Relaxed surfaces of Fe2Co3Al (Cmmm)

Miller indices refer to the conventional cell with roughly a = 4.0 Å, b = 12.0 Å, c = 2.8 Å. A slab's termination, or an adsorbate's site, needn't be the most stable one. Unless it was free, the lattice is the bulk crystal's, which may come from another functional.

A (010) slab (2 Al, 6 Co and 4 Fe atoms, net moment 19.6 μB), relaxed in RPBE with the first 6 atoms held:
12
Lattice="2.8942 0 0 0 4.0641 0 0 0 24.3083" pbc="T T F"
Fe 0 0 5.823
Co 1.447 2.032 5.949
Co 1.447 0 7.816
Fe 0 2.032 7.873
Al 0 0 9.898
Co 1.447 2.032 9.898
Fe 0 2.032 11.906
Co 1.447 0 11.968
Co 1.447 2.032 13.889
Fe 0 0 13.985
Co 1.447 0 15.89
Al 0 2.032 16.016

A (010) slab with C added as an adsorbate (8 Al, 1 C, 24 Co and 16 Fe atoms, net moment 76.6 μB), relaxed in RPBE with the first 24 atoms held:
49
Lattice="5.7884 4.0641 0 -5.7884 4.0641 0 0 0 24.3083" pbc="T T F"
Al -2.894 2.032 5.786
Al 0 2.032 5.786
Al 2.894 2.032 5.786
Al 0 6.096 5.786
Co -4.341 4.064 5.91
Co -1.447 4.064 5.91
Co 1.447 4.064 5.91
Co 4.341 4.064 5.91
Fe 0 0 7.816
Fe -2.894 4.064 7.816
Fe 0 4.064 7.816
Fe 2.894 4.064 7.816
Co -1.447 2.032 7.914
Co 1.447 2.032 7.914
Co -1.447 6.096 7.914
Co 1.447 6.096 7.914
Co -4.341 4.064 9.83
Co -1.447 4.064 9.83
Co 1.447 4.064 9.83
Co 4.341 4.064 9.83
Fe -2.894 2.032 9.898
Fe 0 2.032 9.898
Fe 2.894 2.032 9.898
Fe 0 6.096 9.898
Co -1.441 2.022 11.929
Co 1.441 2.022 11.929
Al -2.894 4.054 11.899
Al 0 4.052 11.908
Al 2.894 4.054 11.899
Co -1.438 6.086 11.895
Co 1.438 6.086 11.895
Al 0 8.121 11.908
Fe -2.844 6.076 13.889
Fe 0 6.077 13.934
Fe 2.844 6.076 13.889
Fe 0 2.012 13.968
Co -1.449 4.028 14.002
Co 1.449 4.028 14.002
Co -4.339 4.058 14
Co 4.339 4.058 14
Co -1.692 2.006 15.869
Co 1.692 2.006 15.869
Co -1.4 6.07 15.857
Co 1.4 6.07 15.857
Fe 0 0.022 16.017
Fe -2.894 4.038 15.998
Fe 0 3.991 16.023
Fe 2.894 4.038 15.998
C 0 2.007 16.394

A (010) slab with CH3 added as an adsorbate (8 Al, 1 C, 24 Co, 16 Fe and 3 H atoms, net moment 78.5 μB), relaxed in RPBE with the first 24 atoms held:
52
Lattice="5.7884 4.0641 0 -5.7884 4.0641 0 0 0 24.3083" pbc="T T F"
Al -2.894 2.032 5.786
Al 0 2.032 5.786
Al 2.894 2.032 5.786
Al 0 6.096 5.786
Co -4.341 4.064 5.91
Co -1.447 4.064 5.91
Co 1.447 4.064 5.91
Co 4.341 4.064 5.91
Fe 0 0 7.816
Fe -2.894 4.064 7.816
Fe 0 4.064 7.816
Fe 2.894 4.064 7.816
Co -1.447 2.032 7.914
Co 1.447 2.032 7.914
Co -1.447 6.096 7.914
Co 1.447 6.096 7.914
Co -4.341 4.064 9.83
Co -1.447 4.064 9.83
Co 1.447 4.064 9.83
Co 4.341 4.064 9.83
Fe -2.894 2.032 9.898
Fe 0 2.032 9.898
Fe 2.894 2.032 9.898
Fe 0 6.096 9.898
Al 0 0.005 11.902
Co -1.448 2.039 11.908
Co 1.448 2.039 11.908
Al -2.895 4.071 11.895
Al 0 4.076 11.9
Al 2.895 4.071 11.895
Co -1.451 6.102 11.91
Co 1.451 6.102 11.91
Fe 0 2.044 13.915
Fe -2.884 2.052 13.937
Fe 2.884 2.052 13.937
Fe 0 6.126 13.927
Co -4.338 4.087 13.989
Co -1.448 4.075 13.984
Co 1.448 4.075 13.984
Co 4.338 4.087 13.989
Co -1.45 6.124 15.846
Co 1.45 6.124 15.846
Co -1.397 2.053 15.902
Co 1.397 2.053 15.902
Fe 0 0.003 15.997
Fe -2.87 4.07 15.961
Fe 2.87 4.07 15.961
Fe 0 4.151 15.953
C 0 1.459 17.568
H -0.889 2.043 17.92
H 0.889 2.045 17.919
H 0.001 0.524 18.17

A (010) slab with CH3 added as an adsorbate (8 Al, 1 C, 24 Co, 16 Fe and 3 H atoms, net moment 78.1 μB), relaxed in RPBE with the first 24 atoms held:
52
Lattice="5.7884 4.0641 0 -5.7884 4.0641 0 0 0 24.3083" pbc="T T F"
Al -2.894 2.032 5.786
Al 0 2.032 5.786
Al 2.894 2.032 5.786
Al 0 6.096 5.786
Co -4.341 4.064 5.91
Co -1.447 4.064 5.91
Co 1.447 4.064 5.91
Co 4.341 4.064 5.91
Fe 0 0 7.816
Fe -2.894 4.064 7.816
Fe 0 4.064 7.816
Fe 2.894 4.064 7.816
Co -1.447 2.032 7.914
Co 1.447 2.032 7.914
Co -1.447 6.096 7.914
Co 1.447 6.096 7.914
Co -4.341 4.064 9.83
Co -1.447 4.064 9.83
Co 1.447 4.064 9.83
Co 4.341 4.064 9.83
Fe -2.894 2.032 9.898
Fe 0 2.032 9.898
Fe 2.894 2.032 9.898
Fe 0 6.096 9.898
Co -1.445 2.03 11.898
Co 1.447 2.029 11.908
Al -5.787 4.062 11.901
Al -2.896 4.062 11.901
Al -0.002 4.063 11.903
Al 2.896 4.063 11.903
Co -1.449 6.094 11.898
Co 1.447 6.091 11.901
Fe -2.895 2.033 13.917
Fe 0 2.032 13.93
Fe 2.894 2.032 13.93
Fe 0 6.097 13.917
Co 1.447 4.047 13.986
Co -4.341 4.07 13.99
Co -1.462 4.062 13.987
Co 4.357 4.062 13.987
Co -1.477 2.044 15.836
Co -1.417 6.108 15.836
Co 1.447 6.062 15.827
Co 1.447 2.026 15.903
Fe 0.003 0.009 16.01
Fe -2.898 4.073 16.01
Fe -0.016 4.063 15.962
Fe 2.91 4.063 15.962
C -4.341 4.843 17.658
H -5.224 4.301 18.07
H -3.458 4.301 18.07
H 1.447 1.768 18.151

A (010) slab with CH3 added as an adsorbate (8 Al, 1 C, 24 Co, 16 Fe and 3 H atoms, net moment 78 μB), relaxed in RPBE with the first 24 atoms held:
52
Lattice="5.7884 4.0641 0 -5.7884 4.0641 0 0 0 24.3083" pbc="T T F"
Fe 0 0 5.823
Fe -2.894 4.064 5.823
Fe 0 4.064 5.823
Fe 2.894 4.064 5.823
Co -1.447 2.032 5.949
Co 1.447 2.032 5.949
Co -1.447 6.096 5.949
Co 1.447 6.096 5.949
Co -4.341 4.064 7.816
Co -1.447 4.064 7.816
Co 1.447 4.064 7.816
Co 4.341 4.064 7.816
Fe -2.894 2.032 7.873
Fe 0 2.032 7.873
Fe 2.894 2.032 7.873
Fe 0 6.096 7.873
Al 0 0 9.898
Co -1.447 2.032 9.898
Co 1.447 2.032 9.898
Al -2.894 4.064 9.898
Al 0 4.064 9.898
Al 2.894 4.064 9.898
Co -1.447 6.096 9.898
Co 1.447 6.096 9.898
Fe -2.89 2.034 11.904
Fe 0 2.033 11.905
Fe 2.89 2.034 11.904
Fe 0 6.101 11.899
Co -4.333 4.066 11.975
Co -1.447 4.067 11.969
Co 1.447 4.067 11.969
Co 4.333 4.066 11.975
Co -1.442 2.041 13.899
Co 1.442 2.041 13.899
Co -1.453 6.094 13.88
Co 1.453 6.094 13.88
Fe 0 0.008 13.97
Fe -2.873 4.07 13.999
Fe 0 4.074 13.969
Fe 2.873 4.07 13.999
Co -4.33 4.09 15.873
Co 4.33 4.09 15.873
Al 0 6.177 15.934
Al -2.9 2.048 15.998
Al 0 2.011 16.015
Al 2.9 2.048 15.998
Co -1.379 4.097 15.961
Co 1.379 4.097 15.961
C 0 3.503 17.651
H -0.891 4.088 17.985
H 0.891 4.088 17.985
H 0 2.577 18.255

A (010) slab (8 Al, 24 Co and 16 Fe atoms, net moment 78.5 μB), relaxed in RPBE with the first 24 atoms held:
48
Lattice="5.7884 4.0641 0 -5.7884 4.0641 0 0 0 24.3083" pbc="T T F"
Al -2.894 2.032 5.786
Al 0 2.032 5.786
Al 2.894 2.032 5.786
Al 0 6.096 5.786
Co -4.341 4.064 5.91
Co -1.447 4.064 5.91
Co 1.447 4.064 5.91
Co 4.341 4.064 5.91
Fe 0 0 7.816
Fe -2.894 4.064 7.816
Fe 0 4.064 7.816
Fe 2.894 4.064 7.816
Co -1.447 2.032 7.914
Co 1.447 2.032 7.914
Co -1.447 6.096 7.914
Co 1.447 6.096 7.914
Co -4.341 4.064 9.83
Co -1.447 4.064 9.83
Co 1.447 4.064 9.83
Co 4.341 4.064 9.83
Fe -2.894 2.032 9.898
Fe 0 2.032 9.898
Fe 2.894 2.032 9.898
Fe 0 6.096 9.898
Al 0 0 11.9
Co -1.447 2.032 11.906
Co 1.447 2.031 11.905
Al -2.894 4.064 11.9
Al 0 4.064 11.901
Al 2.894 4.064 11.901
Co -1.447 6.096 11.906
Co 1.447 6.097 11.906
Fe 0 2.031 13.933
Fe 2.894 2.031 13.933
Fe 0 6.095 13.933
Fe 2.894 6.095 13.933
Co -4.341 4.063 13.985
Co -1.447 4.063 13.985
Co 1.447 4.063 13.986
Co 4.342 4.063 13.985
Co -1.446 2.031 15.86
Co 1.447 2.032 15.86
Co -1.448 6.095 15.86
Co 1.447 6.096 15.86
Fe -2.894 4.062 15.975
Fe 0 4.062 15.976
Fe 2.894 4.062 15.976
Fe 0 8.126 15.975
